Relaxed structures from a DFT study of interstitial H near the interface of pseudomorphic Al0.25Ga0.75N on GaN(0001)

They can include metastable forms and reference structures, such as a clean host or a free molecule. Learned potentials proposed many of the starting structures, and made any amorphous part.

A periodic cell (Al20Ga140HN160, net moment 1 μB), relaxed in r2SCAN:
321
Lattice="12.7344 0 0 0 11.0283 0 0 0 25.7721" pbc="T T T"
N 0.002 1.845 0.712
N 3.182 1.842 0.665
N 6.354 1.845 0.74
N 9.564 1.844 0.687
N 1.59 4.598 0.709
N 4.777 4.6 0.707
N 7.957 4.599 0.714
N 11.144 4.602 0.709
N 0 7.356 0.662
N 3.182 7.357 0.708
N 6.367 7.363 0.659
N 9.548 7.366 0.705
N 1.592 10.112 0.709
N 4.769 10.113 0.711
N 7.959 10.134 0.69
N 11.143 10.114 0.71
Ga 1.596 0.924 1.346
Ga 3.181 3.676 1.343
Ga 1.585 6.439 1.341
Ga 4.778 6.444 1.341
Ga 7.953 6.446 1.343
Ga 11.149 6.444 1.342
Ga 0.003 9.184 1.343
Ga 6.358 9.191 1.345
Ga 4.75 0.918 1.367
Ga 7.967 0.939 1.351
Ga 11.154 0.92 1.362
Ga 0.001 3.682 1.356
Ga 6.363 3.696 1.369
Ga 9.555 3.687 1.355
Ga 3.177 9.19 1.356
Ga 9.558 9.198 1.355
N 1.593 0.924 3.296
N 4.77 0.922 3.306
N 7.96 0.926 3.293
N 11.143 0.923 3.304
N -0.001 3.68 3.302
N 3.184 3.678 3.294
N 6.367 3.682 3.308
N 9.551 3.68 3.3
N 1.589 6.438 3.293
N 4.778 6.439 3.292
N 7.957 6.44 3.292
N 11.143 6.44 3.292
N -0.001 9.192 3.294
N 3.183 9.194 3.302
N 6.369 9.195 3.29
N 9.548 9.198 3.297
Ga 0.003 1.843 3.943
Ga 3.179 1.844 3.947
Ga 6.365 1.842 3.942
Ga 9.552 1.843 3.945
Ga 1.592 4.6 3.937
Ga 4.771 4.602 3.941
Ga 7.96 4.603 3.943
Ga 11.143 4.602 3.94
Ga 0 7.356 3.94
Ga 3.182 7.354 3.937
Ga 6.367 7.357 3.94
Ga 9.55 7.356 3.937
Ga 1.59 10.113 3.939
Ga 4.774 10.11 3.942
Ga 7.958 10.115 3.941
Ga 11.144 10.111 3.941
N -0.001 1.841 5.892
N 3.182 1.841 5.895
N 6.367 1.841 5.891
N 9.55 1.841 5.893
N 1.591 4.598 5.889
N 4.774 4.599 5.891
N 7.958 4.599 5.891
N 11.142 4.599 5.89
N -0.001 7.355 5.89
N 3.183 7.354 5.888
N 6.366 7.356 5.89
N 9.55 7.356 5.888
N 1.59 10.112 5.89
N 4.775 10.111 5.891
N 7.957 10.113 5.889
N 11.141 10.112 5.891
Ga 1.59 0.921 6.532
Ga 4.774 0.921 6.531
Ga 7.958 0.922 6.532
Ga 11.142 0.921 6.53
Ga -0.001 3.68 6.53
Ga 3.182 3.68 6.531
Ga 6.366 3.68 6.531
Ga 9.55 3.68 6.531
Ga 1.591 6.436 6.529
Ga 4.774 6.437 6.53
Ga 7.958 6.437 6.53
Ga 11.141 6.437 6.529
Ga -0.001 9.193 6.53
Ga 3.182 9.192 6.53
Ga 6.366 9.193 6.531
Ga 9.55 9.193 6.531
N 1.591 0.92 8.483
N 4.775 0.92 8.483
N 7.958 0.92 8.483
N 11.142 0.92 8.482
N -0.001 3.678 8.485
N 3.183 3.678 8.483
N 6.366 3.677 8.485
N 9.55 3.678 8.482
N 1.591 6.434 8.481
N 4.775 6.435 8.482
N 7.958 6.435 8.482
N 11.141 6.435 8.482
N -0.001 9.192 8.482
N 3.183 9.191 8.485
N 6.367 9.192 8.483
N 9.55 9.192 8.485
Ga -0.001 1.838 9.12
Ga 3.183 1.839 9.117
Ga 6.366 1.838 9.12
Ga 9.55 1.839 9.118
Ga 1.592 4.597 9.12
Ga 4.774 4.597 9.12
Ga 7.959 4.597 9.12
Ga 11.141 4.597 9.12
Ga -0.001 7.353 9.117
Ga 3.183 7.352 9.119
Ga 6.366 7.353 9.118
Ga 9.55 7.352 9.12
Ga 1.59 10.111 9.12
Ga 4.776 10.111 9.12
Ga 7.957 10.111 9.121
Ga 11.143 10.111 9.12
N 3.183 1.838 11.07
N 6.366 1.835 11.076
N 9.55 1.838 11.071
N 12.733 1.835 11.075
N 1.593 4.596 11.075
N 4.772 4.596 11.075
N 7.96 4.596 11.075
N 11.139 4.596 11.075
N 3.182 7.349 11.075
N 9.55 7.349 11.075
N -0.001 7.352 11.069
N 6.366 7.352 11.07
N 1.588 10.11 11.075
N 4.777 10.11 11.076
N 7.955 10.111 11.076
N 11.144 10.11 11.075
Ga 1.592 0.919 11.71
Ga 4.773 0.92 11.711
Ga 7.959 0.92 11.712
Ga 11.14 0.92 11.711
Ga -0.001 3.676 11.699
Ga 3.182 3.674 11.711
Ga 6.366 3.676 11.7
Ga 9.55 3.674 11.711
Ga 1.589 6.434 11.711
Ga 4.776 6.434 11.711
Ga 7.956 6.434 11.71
Ga 11.143 6.434 11.71
Ga -0.001 9.188 11.71
Ga 3.182 9.19 11.699
Ga 6.366 9.188 11.711
Ga 9.55 9.19 11.7
N -0.001 3.675 13.648
N 6.366 3.674 13.649
N 3.182 9.188 13.648
N 9.55 9.188 13.649
N 1.622 0.935 13.671
N 4.744 0.935 13.673
N 7.989 0.935 13.674
N 11.111 0.935 13.673
N 3.182 3.639 13.672
N 9.55 3.638 13.673
N 1.56 6.449 13.672
N 4.805 6.449 13.672
N 7.927 6.449 13.672
N 11.173 6.449 13.672
N -0.001 9.152 13.671
N 6.366 9.152 13.673
Ga 0 1.837 14.282
Al 3.182 1.836 14.27
Ga 6.366 1.837 14.284
Al 9.55 1.836 14.272
Ga 1.591 4.593 14.283
Ga 4.774 4.593 14.283
Ga 7.958 4.593 14.283
Ga 11.143 4.593 14.283
Al 6.366 7.349 14.27
Ga 9.55 7.349 14.282
Al -0.001 7.35 14.271
Ga 3.182 7.35 14.283
Ga 1.591 10.107 14.283
Ga 4.773 10.107 14.282
Ga 7.958 10.107 14.284
Ga 11.142 10.107 14.282
N 3.182 1.836 16.166
N 9.55 1.835 16.169
N 0 1.871 16.241
N 6.366 1.871 16.245
N 1.56 4.574 16.242
N 4.804 4.574 16.242
N 7.927 4.574 16.242
N 11.173 4.574 16.242
N -0.001 7.349 16.166
N 6.366 7.347 16.166
N 3.182 7.385 16.242
N 9.55 7.383 16.242
N 1.621 10.089 16.242
N 4.742 10.088 16.241
N 7.989 10.087 16.245
N 11.112 10.088 16.241
Ga 1.597 0.919 16.84
Ga 4.765 0.918 16.836
Ga 7.964 0.919 16.838
Ga 11.139 0.918 16.836
Al 0 3.673 16.837
Ga 3.181 3.666 16.84
Al 6.365 3.675 16.835
Ga 9.55 3.668 16.838
Ga 1.585 6.433 16.841
Ga 4.779 6.433 16.84
Ga 7.952 6.433 16.84
Ga 11.149 6.433 16.84
Ga 0 9.18 16.84
Al 3.181 9.186 16.836
Ga 6.362 9.177 16.834
Al 9.553 9.184 16.832
N 0 3.672 18.731
N 6.365 3.675 18.731
N 3.181 9.186 18.73
N 9.555 9.181 18.727
N 1.624 0.934 18.8
N 4.737 0.933 18.798
N 7.992 0.931 18.808
N 11.113 0.933 18.797
N 3.182 3.634 18.801
N 9.551 3.636 18.8
N 1.557 6.448 18.8
N 4.805 6.447 18.801
N 7.925 6.447 18.803
N 11.176 6.448 18.801
N 0 9.148 18.8
N 6.361 9.142 18.797
Ga 0.002 1.842 19.399
Al 3.179 1.835 19.399
Ga 6.356 1.844 19.382
Al 9.56 1.837 19.384
Ga 1.585 4.589 19.401
Ga 4.776 4.588 19.399
Ga 7.953 4.587 19.401
Ga 11.151 4.589 19.399
Al 0 7.348 19.4
Al 6.364 7.343 19.397
Ga 9.552 7.35 19.399
Ga 3.18 7.354 19.4
Ga 1.596 10.102 19.4
Ga 4.764 10.101 19.395
Ga 7.963 10.084 19.369
Ga 11.14 10.102 19.397
N 3.182 1.835 21.291
N 9.557 1.831 21.281
N -0.001 7.349 21.291
N 6.365 7.343 21.29
N 7.989 10.056 21.344
N 0 1.874 21.361
N 6.365 1.866 21.355
N 1.558 4.573 21.362
N 4.805 4.57 21.363
N 7.925 4.566 21.368
N 11.176 4.572 21.362
N 3.182 7.387 21.361
N 9.55 7.383 21.363
N 1.623 10.087 21.361
N 4.739 10.086 21.36
N 11.109 10.087 21.36
Ga 7.967 0.877 21.815
Ga 6.352 9.169 21.948
Ga 1.597 0.918 21.962
Ga 4.76 0.916 21.956
Ga 11.145 0.917 21.961
Al 0.002 3.674 21.966
Ga 3.178 3.665 21.965
Al 6.359 3.673 21.959
Ga 9.558 3.669 21.959
Ga 1.584 6.434 21.965
Ga 4.775 6.432 21.961
Ga 7.951 6.431 21.963
Ga 11.152 6.434 21.962
Ga 0.001 9.178 21.963
Al 3.178 9.185 21.964
Al 9.559 9.18 21.953
H 7.95 2.068 23.538
N 1.624 0.935 23.92
N 4.71 0.928 23.92
N 11.133 0.933 23.923
N 8.006 1.09 23.873
N 3.183 3.635 23.924
N 9.556 3.631 23.928
N 0 3.678 23.86
N 6.366 3.662 23.864
N 1.555 6.454 23.922
N 4.809 6.458 23.919
N 7.922 6.456 23.923
N 11.175 6.462 23.92
N -0.001 9.148 23.921
N 3.179 9.187 23.857
N 6.363 9.164 23.913
N 9.546 9.214 23.852
Ga 0.02 1.848 24.535
Al 3.159 1.841 24.542
Ga 1.587 4.597 24.532
Ga 4.769 4.605 24.53
Ga 7.956 4.6 24.543
Ga 11.156 4.606 24.532
Al 6.361 7.347 24.537
Al 0.002 7.354 24.539
Ga 3.177 7.356 24.531
Ga 9.553 7.353 24.53
Ga 1.593 10.105 24.532
Ga 4.75 10.1 24.538
Ga 11.154 10.107 24.537
Ga 6.225 1.868 24.609
Al 9.665 1.862 24.598
Ga 7.956 10.02 24.55

A periodic cell (Al20Ga140HN160, charge -1), relaxed in r2SCAN:
321
Lattice="12.7344 0 0 0 11.0283 0 0 0 25.7721" pbc="T T T"
N 0.005 1.842 0.718
N 3.176 1.839 0.672
N 9.59 1.816 0.731
N 1.589 4.595 0.716
N 4.778 4.594 0.711
N 11.142 4.595 0.709
N 0.001 7.352 0.669
N 3.181 7.352 0.715
N 6.362 7.36 0.673
N 9.554 7.363 0.718
N 1.592 10.109 0.718
N 4.765 10.104 0.717
N 7.959 10.111 0.709
N 11.146 10.105 0.718
N 6.328 1.817 0.767
N 7.957 4.64 0.767
Ga 1.595 0.926 1.334
Ga 4.751 0.913 1.349
Ga 7.962 0.932 1.34
Ga 3.186 3.67 1.333
Ga 6.376 3.671 1.349
Ga 9.541 3.667 1.34
Ga 12.729 3.677 1.344
Ga 1.585 6.435 1.333
Ga 4.782 6.434 1.333
Ga 11.143 6.435 1.332
Ga 7.953 6.458 1.349
Ga 3.181 9.187 1.346
Ga 6.364 9.192 1.332
Ga 9.55 9.198 1.343
Ga 12.733 9.182 1.334
Ga 11.154 0.913 1.352
N 1.592 0.921 3.298
N 4.761 0.915 3.313
N 7.959 0.919 3.307
N 11.151 0.915 3.316
N -0.001 3.677 3.304
N 3.182 3.675 3.296
N 6.364 3.678 3.312
N 9.552 3.677 3.307
N 1.588 6.434 3.295
N 4.776 6.435 3.296
N 7.956 6.448 3.314
N 11.143 6.436 3.296
N 0 9.187 3.297
N 3.18 9.189 3.304
N 6.364 9.192 3.297
N 9.551 9.194 3.304
Ga 0.002 1.839 3.934
Ga 3.179 1.839 3.937
Ga 6.362 1.836 3.925
Ga 9.553 1.837 3.929
Ga 1.591 4.596 3.926
Ga 4.774 4.596 3.928
Ga 7.959 4.601 3.925
Ga 11.141 4.597 3.929
Ga -0.001 7.352 3.93
Ga 3.182 7.351 3.927
Ga 6.364 7.358 3.935
Ga 9.552 7.357 3.931
Ga 1.589 10.111 3.927
Ga 4.772 10.108 3.933
Ga 7.957 10.111 3.929
Ga 11.144 10.108 3.933
N 0.001 1.841 5.894
N 3.18 1.841 5.895
N 6.364 1.838 5.889
N 9.55 1.839 5.891
N 1.591 4.597 5.887
N 4.772 4.597 5.889
N 7.958 4.598 5.889
N 11.143 4.598 5.89
N -0.001 7.353 5.889
N 3.181 7.353 5.888
N 6.363 7.355 5.894
N 9.552 7.354 5.892
N 1.59 10.111 5.889
N 4.773 10.109 5.893
N 7.957 10.109 5.891
N 11.142 10.108 5.893
Ga 1.59 0.92 6.523
Ga 4.774 0.92 6.52
Ga 7.957 0.92 6.518
Ga 11.142 0.92 6.519
Ga -0.001 3.678 6.522
Ga 3.182 3.679 6.521
Ga 6.366 3.677 6.517
Ga 9.549 3.678 6.518
Ga 1.591 6.434 6.52
Ga 4.772 6.434 6.521
Ga 7.958 6.435 6.518
Ga 11.142 6.434 6.521
Ga -0.001 9.191 6.521
Ga 3.181 9.191 6.521
Ga 6.365 9.192 6.523
Ga 9.549 9.192 6.523
N 1.59 0.919 8.48
N 4.773 0.92 8.478
N 7.957 0.92 8.477
N 11.142 0.92 8.478
N -0.001 3.678 8.481
N 3.181 3.678 8.479
N 6.365 3.678 8.479
N 9.549 3.678 8.477
N 1.59 6.434 8.477
N 4.773 6.435 8.478
N 7.957 6.435 8.477
N 11.141 6.435 8.479
N -0.001 9.191 8.479
N 3.181 9.191 8.48
N 6.365 9.192 8.48
N 9.549 9.192 8.482
Ga 3.182 1.839 9.11
Ga 6.365 1.838 9.111
Ga 9.549 1.84 9.108
Ga 12.733 1.838 9.112
Ga 1.591 4.598 9.113
Ga 4.773 4.597 9.112
Ga 7.958 4.597 9.11
Ga 11.14 4.597 9.112
Ga -0.001 7.353 9.111
Ga 3.182 7.352 9.113
Ga 6.365 7.353 9.109
Ga 9.549 7.352 9.112
Ga 1.589 10.111 9.113
Ga 4.774 10.111 9.112
Ga 7.956 10.112 9.112
Ga 11.143 10.111 9.112
N 3.182 1.84 11.063
N 6.365 1.837 11.068
N 9.549 1.839 11.062
N 12.733 1.837 11.069
N 1.592 4.598 11.069
N 4.771 4.598 11.068
N 7.96 4.598 11.067
N 11.139 4.598 11.068
N -0.001 7.354 11.064
N 3.182 7.351 11.069
N 6.365 7.354 11.063
N 9.549 7.351 11.068
N 1.588 10.112 11.069
N 4.775 10.112 11.069
N 7.955 10.112 11.069
N 11.144 10.112 11.069
Ga 1.591 0.921 11.707
Ga 4.772 0.921 11.706
Ga 7.959 0.922 11.706
Ga 11.139 0.921 11.706
Ga 3.182 3.676 11.707
Ga 6.365 3.678 11.694
Ga 9.549 3.676 11.705
Ga 12.733 3.678 11.695
Ga 1.588 6.436 11.708
Ga 4.775 6.436 11.706
Ga 7.955 6.435 11.705
Ga 11.143 6.436 11.707
Ga 3.181 9.192 11.697
Ga 6.365 9.19 11.706
Ga 9.549 9.192 11.695
Ga 12.733 9.19 11.707
N 6.364 3.678 13.64
N 12.733 3.677 13.641
N 3.181 9.192 13.642
N 9.549 9.192 13.64
N 1.621 0.938 13.665
N 4.742 0.938 13.664
N 7.988 0.938 13.664
N 11.11 0.938 13.664
N 3.181 3.641 13.665
N 9.549 3.642 13.663
N 1.559 6.453 13.665
N 4.803 6.453 13.664
N 7.926 6.453 13.663
N 11.173 6.453 13.664
N 6.364 9.156 13.664
N 12.733 9.156 13.665
Al 3.181 1.839 14.271
Ga 6.365 1.84 14.282
Al 9.549 1.839 14.269
Ga 12.733 1.84 14.283
Ga 1.589 4.597 14.284
Ga 4.773 4.597 14.283
Ga 7.957 4.597 14.281
Ga 11.142 4.597 14.283
Ga 3.181 7.355 14.285
Al 6.365 7.354 14.268
Ga 9.549 7.354 14.282
Al 12.733 7.355 14.272
Ga 1.59 10.111 14.286
Ga 4.772 10.11 14.284
Ga 7.957 10.11 14.283
Ga 11.141 10.111 14.283
N 3.18 1.839 16.16
N 9.55 1.839 16.158
N -0.001 1.875 16.235
N 6.364 1.875 16.233
N 1.559 4.58 16.235
N 4.803 4.58 16.235
N 7.926 4.579 16.232
N 11.173 4.58 16.235
N -0.001 7.356 16.162
N 3.181 7.392 16.237
N 6.365 7.353 16.158
N 9.549 7.389 16.233
N 1.621 10.094 16.24
N 4.741 10.092 16.235
N 7.988 10.09 16.235
N 11.11 10.092 16.235
Ga 4.766 0.923 16.845
Ga 7.963 0.923 16.842
Ga 11.135 0.923 16.845
Al 0 3.676 16.839
Ga 3.18 3.669 16.845
Al 6.364 3.678 16.836
Ga 9.549 3.671 16.841
Ga 1.583 6.439 16.848
Ga 4.779 6.44 16.844
Ga 7.951 6.439 16.843
Ga 11.147 6.441 16.844
Al 3.181 9.193 16.845
Ga 6.363 9.183 16.845
Al 9.551 9.19 16.84
Ga 1.596 0.925 16.851
Ga 12.732 9.186 16.85
N 0.003 3.674 18.724
N 6.363 3.678 18.72
N 3.181 9.195 18.733
N 9.554 9.188 18.725
N 1.622 0.941 18.803
N 4.737 0.938 18.795
N 7.99 0.935 18.79
N 11.109 0.939 18.794
N 3.178 3.636 18.794
N 9.552 3.641 18.789
N 1.557 6.455 18.8
N 4.805 6.458 18.794
N 7.924 6.456 18.791
N 11.176 6.459 18.793
N 6.36 9.149 18.794
N 12.732 9.157 18.802
Al 3.183 1.839 19.414
Ga 6.364 1.845 19.402
Al 9.549 1.839 19.399
Ga 12.728 1.846 19.418
Ga 1.584 4.593 19.41
Ga 4.774 4.596 19.398
Ga 7.951 4.594 19.401
Ga 11.153 4.597 19.397
Ga 3.182 7.363 19.413
Al 6.366 7.351 19.41
Ga 9.547 7.358 19.413
Al 12.732 7.357 19.41
Ga 1.595 10.11 19.416
Ga 4.769 10.11 19.417
Ga 7.963 10.098 19.399
Ga 11.132 10.111 19.418
N 3.185 1.839 21.299
N 9.546 1.84 21.274
N 6.365 1.877 21.344
N 4.793 4.585 21.34
N 7.924 4.574 21.343
N 11.193 4.588 21.337
N 6.367 7.344 21.295
N 0 7.363 21.295
N 7.99 10.067 21.339
N 12.725 1.877 21.371
N 1.559 4.582 21.362
N 3.181 7.399 21.366
N 9.547 7.381 21.364
N 1.622 10.097 21.369
N 4.744 10.095 21.369
N 11.102 10.097 21.371
Ga 7.962 0.903 21.944
Al 6.354 3.683 21.947
Ga 9.564 3.679 21.943
Ga 1.595 0.931 21.982
Ga 4.781 0.933 21.998
Ga 11.111 0.937 22.003
Al 0 3.68 21.972
Ga 3.183 3.671 21.974
Ga 1.583 6.443 21.974
Ga 4.779 6.437 21.973
Ga 7.95 6.418 21.996
Ga 11.15 6.439 21.972
Al 3.184 9.199 21.979
Ga 6.367 9.174 21.975
Al 9.547 9.182 21.975
Ga 12.728 9.193 21.98
N 6.301 3.712 23.803
N 7.986 0.842 23.855
N 1.619 0.95 23.935
N 4.763 0.956 23.945
N 3.171 3.639 23.927
N 0.015 3.681 23.862
N 9.629 3.688 23.854
N 7.921 6.416 23.945
N 1.555 6.464 23.93
N 4.796 6.461 23.927
N 11.19 6.469 23.925
N 6.356 9.125 23.928
N 3.182 9.203 23.869
N 9.555 9.165 23.864
N 12.728 9.169 23.934
N 11.055 0.969 23.953
Al 3.195 1.84 24.541
Ga 12.703 1.846 24.532
Ga 1.588 4.597 24.531
Ga 4.767 4.598 24.52
Ga 11.166 4.607 24.516
Al 6.371 7.329 24.541
Ga 9.541 7.332 24.531
Ga 3.183 7.369 24.531
Al 12.733 7.369 24.54
Ga 1.592 10.12 24.533
Ga 4.782 10.125 24.53
Ga 7.959 10.076 24.515
Ga 11.116 10.133 24.532
Ga 6.471 1.896 24.563
Al 9.409 1.918 24.585
Ga 7.96 4.472 24.563
H 7.977 2.745 25.188

A periodic cell (Al20Ga140HN160, charge -1), relaxed in r2SCAN:
321
Lattice="12.7344 0 0 0 11.0283 0 0 0 25.7721" pbc="T T T"
N 0.001 1.845 0.719
N 3.172 1.849 0.688
N 6.368 1.846 0.726
N 9.563 1.849 0.688
N 1.589 4.601 0.719
N 4.776 4.595 0.718
N 7.96 4.595 0.718
N 11.147 4.601 0.719
N 6.368 7.342 0.689
N 0 7.358 0.672
N 3.184 7.358 0.718
N 9.552 7.358 0.718
N 1.594 10.113 0.718
N 4.772 10.111 0.726
N 7.963 10.111 0.726
N 11.142 10.113 0.718
Ga 1.594 0.925 1.342
Ga 4.768 0.928 1.332
Ga 7.968 0.928 1.332
Ga 11.141 0.925 1.342
Ga 0 3.681 1.349
Ga 3.181 3.677 1.341
Ga 6.367 3.679 1.349
Ga 9.554 3.677 1.342
Ga 1.587 6.442 1.336
Ga 4.778 6.435 1.34
Ga 7.957 6.435 1.34
Ga 11.148 6.442 1.336
Ga 0 9.19 1.335
Ga 3.185 9.194 1.349
Ga 6.368 9.184 1.332
Ga 9.55 9.194 1.349
N 1.592 0.922 3.302
N 4.772 0.924 3.297
N 7.962 0.924 3.297
N 11.143 0.922 3.302
N 0 3.679 3.305
N 3.183 3.679 3.302
N 6.367 3.681 3.307
N 9.552 3.679 3.302
N 1.589 6.438 3.297
N 4.775 6.436 3.301
N 7.96 6.436 3.301
N 11.145 6.438 3.297
N 0 9.191 3.296
N 3.182 9.193 3.306
N 6.367 9.19 3.297
N 9.553 9.193 3.306
Ga 0 1.841 3.933
Ga 3.184 1.841 3.932
Ga 6.367 1.84 3.926
Ga 9.551 1.841 3.932
Ga 1.592 4.6 3.931
Ga 4.775 4.598 3.932
Ga 7.96 4.598 3.932
Ga 11.143 4.6 3.931
Ga 0 7.356 3.933
Ga 3.183 7.354 3.931
Ga 6.367 7.355 3.931
Ga 9.552 7.354 3.931
Ga 1.591 10.112 3.931
Ga 4.777 10.113 3.926
Ga 7.958 10.113 3.926
Ga 11.144 10.112 3.931
N 0 1.841 5.89
N 3.183 1.841 5.89
N 6.367 1.84 5.887
N 9.552 1.841 5.89
N 1.592 4.598 5.889
N 4.775 4.598 5.89
N 7.96 4.598 5.89
N 11.143 4.598 5.889
N 0 7.355 5.89
N 3.183 7.354 5.889
N 6.367 7.354 5.889
N 9.552 7.354 5.889
N 1.591 10.112 5.889
N 4.776 10.112 5.886
N 7.959 10.112 5.887
N 11.144 10.112 5.889
Ga 1.592 0.921 6.522
Ga 4.776 0.921 6.52
Ga 7.959 0.921 6.52
Ga 11.143 0.921 6.522
Ga 0 3.679 6.523
Ga 3.183 3.679 6.522
Ga 6.367 3.678 6.522
Ga 9.551 3.679 6.522
Ga 1.592 6.436 6.523
Ga 4.775 6.436 6.522
Ga 7.959 6.436 6.522
Ga 11.143 6.436 6.523
Ga 0 9.193 6.523
Ga 3.184 9.193 6.521
Ga 6.367 9.193 6.52
Ga 9.55 9.193 6.521
N 1.591 0.921 8.477
N 4.775 0.921 8.476
N 7.959 0.921 8.476
N 11.143 0.921 8.477
N 0 3.679 8.48
N 3.183 3.679 8.477
N 6.367 3.678 8.479
N 9.551 3.679 8.477
N 1.592 6.435 8.478
N 4.775 6.435 8.477
N 7.959 6.435 8.477
N 11.143 6.435 8.478
N 0 9.192 8.478
N 3.183 9.193 8.479
N 6.367 9.193 8.476
N 9.551 9.193 8.479
Ga 0 1.839 9.115
Ga 3.184 1.84 9.111
Ga 6.367 1.839 9.113
Ga 9.551 1.84 9.111
Ga 1.593 4.598 9.115
Ga 4.774 4.598 9.114
Ga 7.96 4.598 9.114
Ga 11.142 4.598 9.115
Ga 0 7.354 9.113
Ga 3.183 7.353 9.114
Ga 6.367 7.355 9.11
Ga 9.551 7.353 9.114
Ga 1.591 10.112 9.114
Ga 4.777 10.112 9.113
Ga 7.958 10.112 9.113
Ga 11.144 10.112 9.114
N 0 1.838 11.069
N 3.183 1.841 11.062
N 6.367 1.838 11.068
N 9.551 1.841 11.062
N 1.593 4.598 11.069
N 4.773 4.599 11.067
N 7.962 4.599 11.067
N 11.141 4.598 11.069
N 0 7.354 11.064
N 3.183 7.352 11.068
N 6.367 7.354 11.061
N 9.552 7.352 11.068
N 1.589 10.113 11.068
N 4.777 10.113 11.067
N 7.957 10.113 11.067
N 11.145 10.113 11.068
Ga 1.593 0.923 11.71
Ga 4.773 0.923 11.708
Ga 7.961 0.923 11.708
Ga 11.142 0.923 11.71
Ga 0 3.678 11.701
Ga 3.183 3.677 11.71
Ga 6.367 3.679 11.698
Ga 9.551 3.677 11.71
Ga 1.59 6.436 11.711
Ga 4.777 6.437 11.707
Ga 7.957 6.437 11.707
Ga 11.145 6.436 11.711
Ga 0 9.19 11.71
Ga 3.183 9.192 11.698
Ga 6.367 9.191 11.707
Ga 9.551 9.192 11.698
N 0 3.678 13.646
N 6.367 3.682 13.641
N 3.182 9.192 13.641
N 9.552 9.192 13.641
N 1.622 0.941 13.665
N 4.743 0.941 13.663
N 7.991 0.941 13.663
N 11.113 0.94 13.665
N 3.183 3.643 13.665
N 9.552 3.643 13.665
N 1.56 6.452 13.667
N 4.806 6.454 13.662
N 7.928 6.454 13.662
N 11.175 6.452 13.667
N 0 9.155 13.665
N 6.367 9.157 13.662
Ga 0 1.84 14.293
Al 3.183 1.842 14.273
Ga 6.367 1.843 14.284
Al 9.552 1.842 14.273
Ga 1.591 4.596 14.292
Ga 4.774 4.6 14.287
Ga 7.96 4.599 14.287
Ga 11.143 4.596 14.292
Al 0 7.354 14.276
Ga 3.184 7.353 14.286
Al 6.367 7.354 14.271
Ga 9.551 7.353 14.286
Ga 1.591 10.113 14.286
Ga 4.774 10.112 14.283
Ga 7.96 10.112 14.283
Ga 11.144 10.113 14.286
N 3.181 1.843 16.161
N 9.554 1.843 16.161
N 0 1.875 16.245
N 6.367 1.882 16.231
N 1.561 4.577 16.244
N 4.802 4.585 16.236
N 7.932 4.585 16.236
N 11.174 4.577 16.244
N 0 7.354 16.166
N 3.182 7.387 16.234
N 6.367 7.354 16.158
N 9.552 7.387 16.234
N 1.619 10.097 16.235
N 4.742 10.094 16.23
N 7.993 10.094 16.23
N 11.116 10.097 16.235
Ga 4.769 0.927 16.843
Ga 7.966 0.927 16.843
Al 6.367 3.688 16.835
Al 3.178 9.191 16.833
Ga 6.367 9.186 16.842
Al 9.556 9.191 16.833
Ga 1.601 0.927 16.858
Ga 11.134 0.926 16.858
Al 0 3.677 16.852
Ga 3.186 3.67 16.858
Ga 9.549 3.67 16.858
Ga 1.586 6.437 16.854
Ga 4.784 6.444 16.855
Ga 7.951 6.444 16.855
Ga 11.149 6.438 16.854
Ga 0 9.186 16.852
N 0 3.675 18.739
N 6.367 3.705 18.711
N 3.166 9.184 18.709
N 9.569 9.184 18.709
N 1.63 0.942 18.81
N 4.744 0.943 18.784
N 7.991 0.943 18.784
N 11.105 0.942 18.81
N 3.189 3.638 18.81
N 9.546 3.638 18.81
N 1.558 6.449 18.805
N 11.177 6.449 18.805
N 4.811 6.467 18.806
N 7.924 6.467 18.806
N 0 9.151 18.803
N 6.367 9.161 18.782
Ga 0 1.843 19.423
Al 3.2 1.834 19.433
Al 9.535 1.834 19.433
Ga 6.367 1.869 19.389
Ga 1.589 4.588 19.42
Ga 4.785 4.605 19.418
Ga 7.949 4.605 19.418
Ga 11.146 4.588 19.42
Al 0 7.351 19.414
Ga 3.181 7.365 19.414
Al 6.368 7.378 19.431
Ga 9.554 7.365 19.414
Ga 1.599 10.106 19.415
Ga 4.756 10.104 19.388
Ga 7.979 10.104 19.388
Ga 11.136 10.106 19.415
N 3.217 1.825 21.317
N 9.519 1.825 21.317
N 6.368 1.976 21.299
N 0.001 7.347 21.302
N 6.368 7.403 21.316
N 4.664 10.052 21.298
N 8.071 10.052 21.298
N 0.001 1.871 21.377
N 1.561 4.566 21.375
N 4.803 4.61 21.372
N 7.933 4.61 21.372
N 11.175 4.566 21.374
N 3.167 7.383 21.369
N 9.568 7.383 21.369
N 1.609 10.091 21.369
N 11.126 10.091 21.369
Ga 1.62 0.927 21.974
Ga 4.878 0.867 22.007
Ga 7.857 0.867 22.007
Ga 11.115 0.927 21.974
Al 0 3.669 21.978
Ga 3.2 3.655 21.974
Al 6.367 3.711 21.962
Ga 9.535 3.655 21.974
Ga 1.585 6.427 21.975
Ga 11.15 6.427 21.975
Ga 4.792 6.472 21.975
Ga 7.943 6.472 21.975
Ga 0 9.183 21.976
Al 3.164 9.185 21.962
Al 9.57 9.185 21.962
Ga 6.367 9.317 22.007
H 6.368 0.008 22.61
N 1.621 0.944 23.937
N 11.114 0.944 23.937
N 3.177 3.645 23.937
N 9.558 3.645 23.937
N 0 3.681 23.873
N 6.367 3.679 23.866
N 1.556 6.459 23.935
N 4.807 6.451 23.939
N 7.928 6.451 23.939
N 11.18 6.46 23.935
N 0 9.154 23.936
N 3.185 9.196 23.865
N 9.55 9.196 23.865
N 4.705 0.965 23.988
N 8.031 0.966 23.988
N 6.367 9.113 23.989
Ga 0.001 1.844 24.531
Ga 6.368 1.836 24.533
Ga 1.588 4.601 24.532
Ga 4.778 4.591 24.528
Ga 7.957 4.591 24.528
Ga 11.147 4.601 24.532
Al 0.001 7.358 24.541
Ga 3.188 7.364 24.53
Ga 9.548 7.364 24.53
Ga 1.6 10.113 24.53
Ga 4.783 10.118 24.533
Ga 7.953 10.118 24.533
Ga 11.135 10.113 24.53
Al 3.167 1.852 24.556
Al 9.569 1.852 24.556
Al 6.368 7.337 24.556
